Relaxed structures from a DFT study of these cases:
- an N vacancy with added S near the interface of SiO2 on Si3N4
- an N vacancy near the interface of SiO2 on Si3N4

They can include metastable forms and reference structures, such as a clean host or a free molecule. Learned potentials proposed many of the starting structures, and made any amorphous part.

A periodic cell (H11N80O75SSi97, charge -1), relaxed in HSE06:
264
Lattice="11.3 0 0 0 11.3 0 0.0291 0.0511 25.4063" pbc="T T T"
O 6.303 10.123 0.148
Si 6.878 8.608 0.257
Si 3.225 9.702 0.318
O 10.512 10.573 0.32
O 8.984 5.915 0.377
N 1.798 6.452 0.358
N 10.724 7.849 0.438
Si 9.637 2.233 0.69
O 5.007 5.896 0.801
N 4.198 8.344 0.825
O 11.094 2.92 0.92
N 1.684 9.245 0.881
Si 1.168 2.005 1.056
Si 6.136 4.77 1.093
N 3.783 11.121 1.095
N 8.313 3.082 1.3
Si 3.486 3.82 1.343
Si 5.513 10.89 1.295
Si 10.009 6.605 1.421
N 6.274 1.018 1.624
O 2.562 2.53 1.688
N 5.095 3.491 1.734
N 9.267 0.851 1.814
N 6.633 7.945 1.835
Si 10.629 11.115 1.882
N 11.201 5.49 2.004
Si 1.522 6.117 1.98
Si 7.782 1.581 2.078
N 0.687 0.864 2.204
N 2.718 4.952 2.346
N 7.118 5.26 2.434
Si 5.038 8.396 2.386
Si 1.309 9.174 2.581
Si 5.523 2.132 2.733
Si 8.043 3.875 2.815
N 10.987 9.755 2.844
N 5.209 10.035 2.808
N 9.149 7.095 2.899
Si 3.759 11 2.897
Si 7.395 6.9 2.96
H 10.272 9.046 2.959
N 1.472 7.524 3.086
N 7.083 2.526 3.411
Si 10.981 4.601 3.464
H 3.612 6.868 3.453
N 2.385 10.164 3.514
N 4.313 1.243 3.638
N 0.875 3.404 3.731
N 9.495 3.828 3.747
N 4.397 7.456 3.678
Si 0.712 1.673 3.822
Si 2.379 4.217 3.854
H 9.747 1.903 4.104
N 10.461 1.264 4.418
Si 9.651 6.697 4.534
N 11.156 5.976 4.64
N 6.807 7.348 4.57
N 2.399 5.633 4.746
Si 1.34 6.893 4.738
N 1.961 1.121 4.888
N 3.435 3.503 4.982
Si 3.523 1.843 5.115
N 8.434 5.535 5.1
Si 1.881 10.699 5.104
H 7.422 2.452 5.194
Si 5.223 7.173 5.157
Si 9.033 4.009 5.472
N 0.306 10.403 5.65
Si 10.27 0.307 5.764
N 9.248 7.761 5.823
Si 7.773 6.825 5.909
N 8.062 2.702 5.954
Si 3.296 4.952 5.978
N 4.847 5.647 6.024
N 1.853 7.657 6.222
N 3.048 10.118 6.243
N 8.907 10.672 6.235
H 10.854 4.988 6.39
N 5.045 8.258 6.525
H 5.5 10.654 6.45
N 4.148 1.533 6.693
N 10.173 4.295 6.671
Si 3.341 8.499 6.802
Si 9.272 9.076 6.857
Si 4.231 11.134 6.99
N 10.712 0.85 7.299
N 2.302 5.108 7.406
Si 5.772 5.257 7.441
N 6.986 6.535 7.375
Si 0.32 10.626 7.362
Si 7.441 2.481 7.538
N 6.04 3.539 7.622
N 7.673 9.148 7.679
Si 7.959 10.882 7.709
Si 1.842 6.741 7.757
Si 6.315 8.119 7.807
N 6.787 0.853 7.861
N 10.724 9.26 7.906
N 1.601 0.182 8.105
Si 4.643 2.56 8.133
N 0.587 3.14 8.307
Si 10.254 3.776 8.265
N 3.167 7.665 8.327
Si 0.519 1.473 8.425
N 8.902 2.713 8.494
Si 1.991 4.003 8.704
N 4.173 10.868 8.711
N 4.898 5.529 8.873
N 0.564 6.922 8.913
N 3.263 2.999 9.001
Si 5.657 0.38 9.204
N 8.849 11.126 9.154
Si 0.192 8.572 9.258
N 5.634 8.126 9.4
Si 2.529 10.955 9.427
Si 9.361 1.43 9.543
Si 4.304 7.015 9.457
N 10.222 4.846 9.605
H 5.26 4.951 9.621
N 5.186 1.887 9.678
N 1.612 9.529 9.821
N 11.014 1.234 9.945
H 9.407 4.764 10.194
N 1.739 4.864 10.187
Si 0.254 5.735 10.205
N 6.463 10.64 10.244
N 2.243 0.978 10.606
Si 3.691 2.083 10.619
Si 5.796 9.161 10.747
Si 8.035 11.145 10.657
N 10.827 8.655 10.837
N 8.409 1.537 10.941
N 3.881 6.585 11.076
H 8.741 6.992 11.08
Si 0.578 0.833 11.343
Si 2.97 5.05 11.375
Si 1.088 9.208 11.421
N 4.325 9.402 11.616
N 3.689 3.476 11.758
N 11.155 6.262 11.832
Si 9.93 7.524 11.764
O 6.856 8.769 11.949
Si 4.393 11.204 12.239
Si 3.748 7.882 12.271
N 0.837 10.643 12.259
N 8.572 10.741 12.256
N 1.994 8.06 12.36
Si 9.025 1.155 12.465
N 10.731 1.562 12.585
O 2.24 5.452 12.79
Si 1.151 6.643 12.905
O 5.45 4.919 12.968
Si 7.203 10.003 12.994
N 5.968 11.191 13.071
Si 4.489 3.619 13.309
N 9.574 8.214 13.295
H 10.06 9.1 13.387
O 3.18 11.211 13.385
O 8.027 1.734 13.613
O 5.456 2.415 13.744
Si 1.689 10.731 13.739
N 4.694 7.376 13.764
Si 5.938 6.14 13.909
O 7.442 6.804 13.891
Si 6.511 1.239 13.971
Si 0.052 1.808 14.137
O 1.07 3.055 14.236
O 0.761 6.914 14.469
Si 8.37 8.021 14.491
O 0.889 0.51 14.62
O 3.505 3.782 14.638
N 7.417 9.463 14.636
O 1.6 9.412 14.658
O 10.172 1.993 15.21
O 6.094 5.295 15.303
Si 2.162 3.302 15.416
Si 1.496 8.006 15.427
Si 4.419 7.979 15.375
O 6.594 0.668 15.504
S 4.367 10.027 15.651
O 2.96 7.434 15.809
Si 6.44 10.362 15.788
O 9.075 7.868 15.945
O 2.391 1.897 16.243
O 5.577 7.458 16.423
O 1.448 4.369 16.462
Si 6.305 6.031 16.715
Si 10.19 1.976 16.81
O 10.498 5.904 16.832
O 0.799 8.297 16.853
Si 9.272 6.881 17.207
O 8.75 1.474 17.292
O 7.815 6.157 17.29
Si 1.702 0.942 17.398
O 0.101 1.087 17.38
O 10.402 3.451 17.386
Si 0.119 4.69 17.365
O 6.646 10.158 17.406
O 1.927 10.621 17.521
O 5.514 5.14 17.762
Si 1.199 9.279 18.087
O 4.791 2.8 18.385
O 7.382 3.335 18.637
O 4.485 0.168 18.722
O 2.362 1.588 18.73
Si 8.038 1.852 18.678
O 9.611 7.574 18.651
O 11.082 9.724 18.741
Si 5.987 10.854 18.723
Si 5.88 3.941 18.753
O 0.489 5.006 18.894
O 6.845 0.866 19.026
Si 3.925 1.645 19.116
O 2.074 8.405 19.175
Si 9.977 8.876 19.559
O 9.139 1.564 19.818
O 8.587 9.629 19.852
O 6.074 9.891 20.031
O 5.778 4.655 20.193
O 3.838 6.571 20.184
Si 2.493 7.462 20.444
Si 0.724 4.935 20.481
O 3.976 2.119 20.664
O 1.846 3.792 20.703
O 1.308 6.413 20.86
Si 7.409 9.865 20.949
Si 4.84 5.633 21.069
O 10.635 8.749 21.054
Si 9.016 1.001 21.331
O 10.665 4.528 21.322
Si 3.151 3.239 21.482
O 7.726 11.33 21.611
O 10.288 0.068 21.666
O 2.86 8.42 21.711
O 3.988 4.555 21.934
O 5.771 6.568 21.978
O 8.974 2.403 22.142
O 7.302 8.705 22.069
Si 10.865 9.943 22.157
O 1.141 10.242 22.396
Si 10.07 3.549 22.508
O 2.687 2.458 22.794
Si 6.811 7.386 22.893
O 11.317 2.672 23.017
Si 2.2 9.167 22.972
O 8.073 6.437 23.273
O 10.146 9.427 23.504
Si 1.446 2.93 23.681
O 9.378 4.339 23.742
O 1.478 4.608 23.746
O 1.283 8.112 23.8
O 3.687 6.529 24.026
O 3.236 9.783 24.069
N 6.123 7.76 24.413
Si 8.333 5.346 24.455
Si 2.55 5.49 24.597
H 9.528 1.81 24.723
O 1.549 1.878 24.908
O 6.927 4.732 25.028
Si 9.968 9.251 25.095
O 3.358 4.22 25.199
Si 4.716 7.144 25.154
Si 1.08 7.969 25.393
O 8.447 8.88 25.36
